Relaxed structures from a DFT study of these cases:
- trimethylaluminium adsorbed on a full inhibitor layer of acetic acid (bound by AcOH → C2H3O2* + ½ H2; 6.7 per nm²) on bare Cu(111)
- the reaction [C2H3O2]* + AlMe3 → Me* + [C2H3O2]AlMe2* (AlMe3 = trimethylaluminium) at a full inhibitor layer of acetic acid (bound by AcOH → C2H3O2* + ½ H2; 6.7 per nm²) on bare Cu(111)
- the reaction AlMe3 → AlMe2* + Me* (AlMe3 = trimethylaluminium) at a full inhibitor layer of acetic acid (bound by AcOH → C2H3O2* + ½ H2; 6.7 per nm²) on bare Cu(111)
- trimethylaluminium adsorbed on a full inhibitor layer of acetic acid (bound by AcOH → C2H3O2* + ½ H2; 6.7 per nm²), less one molecule per cell, on bare Cu(111)
- the reaction AlMe3 → AlMe2* + Me* (AlMe3 = trimethylaluminium) at a full inhibitor layer of acetic acid (bound by AcOH → C2H3O2* + ½ H2; 6.7 per nm²), less one molecule per cell, on bare Cu(111)
- the reaction [C2H3O2]* + AlMe3 → Me* + [C2H3O2]AlMe2* (AlMe3 = trimethylaluminium) at a full inhibitor layer of acetic acid (bound by AcOH → C2H3O2* + ½ H2; 6.7 per nm²), less one molecule per cell, on bare Cu(111)
- the reaction AlMe3 → C3H8Al* + H* (by C-H scission; AlMe3 = trimethylaluminium) at a full inhibitor layer of acetic acid (bound by AcOH → C2H3O2* + ½ H2; 6.7 per nm²), less one molecule per cell, on bare Cu(111)

They can include metastable forms and reference structures, such as a clean host or a free molecule. Learned potentials proposed many of the starting structures, and made any amorphous part.

A slab (AlC21Cu108H36O18), relaxed in r2SCAN+rVV10 with the first 54 atoms held:
184
Lattice="13.0813 0 0 -6.5407 11.3288 0 0 0 27.5" pbc="T T F"
Cu 2.907 0 6
Cu 7.267 0 6
Cu 11.628 0 6
Cu 0.727 1.259 6
Cu 5.087 1.259 6
Cu 9.448 1.259 6
Cu -1.454 2.518 6
Cu 2.907 2.518 6
Cu 7.267 2.518 6
Cu 0.727 3.776 6
Cu 5.087 3.776 6
Cu 9.448 3.776 6
Cu -1.454 5.035 6
Cu 2.907 5.035 6
Cu 7.267 5.035 6
Cu -3.634 6.294 6
Cu 0.727 6.294 6
Cu 5.087 6.294 6
Cu -1.454 7.553 6
Cu 2.907 7.553 6
Cu 7.267 7.553 6
Cu -3.634 8.811 6
Cu 0.727 8.811 6
Cu 5.087 8.811 6
Cu -5.814 10.07 6
Cu -1.453 10.07 6
Cu 2.907 10.07 6
Cu 1.454 0 8.055
Cu 5.814 0 8.055
Cu 10.174 0 8.055
Cu -0.727 1.259 8.055
Cu 3.634 1.259 8.055
Cu 7.994 1.259 8.055
Cu 1.454 2.518 8.055
Cu 5.814 2.518 8.055
Cu 10.174 2.518 8.055
Cu -0.727 3.776 8.055
Cu 3.634 3.776 8.055
Cu 7.994 3.776 8.055
Cu -2.907 5.035 8.055
Cu 1.454 5.035 8.055
Cu 5.814 5.035 8.055
Cu -0.727 6.294 8.055
Cu 3.634 6.294 8.055
Cu 7.994 6.294 8.055
Cu -2.907 7.553 8.055
Cu 1.454 7.553 8.055
Cu 5.814 7.553 8.055
Cu -5.087 8.811 8.055
Cu -0.727 8.811 8.055
Cu 3.634 8.811 8.055
Cu -2.907 10.07 8.055
Cu 1.454 10.07 8.055
Cu 5.814 10.07 8.055
Cu 10.906 1.228 10.047
Cu 2.181 1.246 10.146
Cu 6.511 1.25 10.102
Cu -0.003 2.491 10.132
Cu 4.343 2.5 10.148
Cu 8.716 2.481 10.095
Cu 2.155 3.74 10.087
Cu 6.547 3.736 10.1
Cu 10.884 3.734 10.087
Cu -0.016 5 10.075
Cu 4.369 5.012 10.08
Cu 8.686 5.012 10.099
Cu -2.202 6.293 10.08
Cu 2.172 6.287 10.086
Cu 6.517 6.284 10.144
Cu -0.033 7.526 10.073
Cu 4.34 7.535 10.148
Cu 8.693 7.552 10.109
Cu 2.182 8.792 10.083
Cu 4.353 10.038 10.119
Cu -0.036 10.05 10.065
Cu 2.179 11.303 10.086
Cu 6.555 11.298 10.133
Cu -2.198 8.798 10.163
Cu 6.534 8.786 10.171
Cu -4.377 10.05 10.179
Cu -2.208 11.31 10.153
Cu 2.9 5.033 12.02
Cu 0.683 8.769 12.017
Cu 0.718 11.279 12.039
Cu 11.607 0.006 12.086
Cu 9.505 1.214 12.098
Cu 7.358 2.438 12.142
Cu 11.575 2.49 12.138
Cu 5.14 3.762 12.11
Cu 9.444 3.778 12.127
Cu -1.51 4.981 12.062
Cu 7.283 4.978 12.146
Cu 9.442 6.235 12.076
Cu 0.693 6.251 12.054
Cu 2.842 10.041 12.137
Cu 0.728 1.279 12.16
Cu 5.102 1.267 12.174
Cu 2.912 2.579 12.189
Cu 0.658 3.796 12.16
Cu 5.006 6.298 12.166
Cu -1.459 7.457 12.172
Cu 2.8 7.522 12.196
Cu 7.275 7.468 12.211
Cu -3.623 8.758 12.178
Cu 5.038 8.791 12.166
Cu -1.425 10.044 12.176
Cu 7.223 10.033 12.239
Cu -3.651 11.322 12.201
C 10.966 1.126 13.76
O 6.224 4.329 13.827
O 3 3.47 14.035
O 2.712 0.147 14.147
H 11.676 0.372 14.125
O 5.219 1.179 14.128
O 0.868 1.419 14.108
O 7.824 1.995 14.058
O 0.953 4.396 14.058
O -0.859 7.261 14.072
O 2.297 7.777 14.128
O -3.578 8.484 14.11
O 4.965 8.904 14.12
O 2.365 10.024 14.067
O -0.992 10.283 14.081
H 10.006 0.89 14.225
H 11.344 2.065 14.186
O 4.855 6.065 14.159
O 7.661 7.198 14.17
O 6.917 9.987 14.225
C 2.062 4.113 14.597
C 5.592 5.155 14.584
C 5.357 0.057 14.677
C 1.8 0.807 14.705
C -4.493 7.867 14.714
C 2.293 8.914 14.671
C 5.882 9.49 14.748
O 9.175 3.591 14.805
O -2.194 5.671 14.863
C 8.444 2.544 14.979
C -1.26 6.546 15.003
H -0.459 3.107 15.67
H 2.621 5.674 15.873
Al 10.347 4.348 16
C 2.305 4.632 15.985
C 5.798 4.961 16.053
C 1.846 0.922 16.204
H 8.159 0.862 16.238
H 0.443 6.858 16.212
C -4.455 7.952 16.216
C 2.141 8.981 16.168
C 5.678 9.668 16.231
C -1.25 11.312 16.18
C 8.328 1.931 16.348
H 5.496 3.945 16.318
H 6.866 5.052 16.255
C -0.63 6.759 16.349
C -1.232 3.155 16.441
H 1.077 9.079 16.392
H 4.967 10.488 16.366
H -2.058 10.629 16.445
H 2.627 1.644 16.458
H 3.097 4.075 16.479
H -4.329 8.998 16.494
H 5.112 0.963 16.617
H 0.895 1.273 16.598
H 11.532 2.123 16.629
H 1.387 4.6 16.568
H 5.239 5.689 16.636
H -3.589 7.403 16.585
H 2.518 8.076 16.64
H 2.654 9.857 16.561
H -0.321 10.894 16.569
H -4.414 11.296 16.646
H 7.727 7.541 16.666
H -1.008 7.705 16.749
H 5.239 8.769 16.662
H 6.603 9.931 16.736
H 7.46 2.369 16.846
H 9.205 2.116 16.965
H -0.849 5.96 17.055
H -0.752 3.494 17.368
H 8.437 5.401 17.53
C 9.435 4.973 17.635
H -3.049 5.72 18.17
H 9.344 4.125 18.325
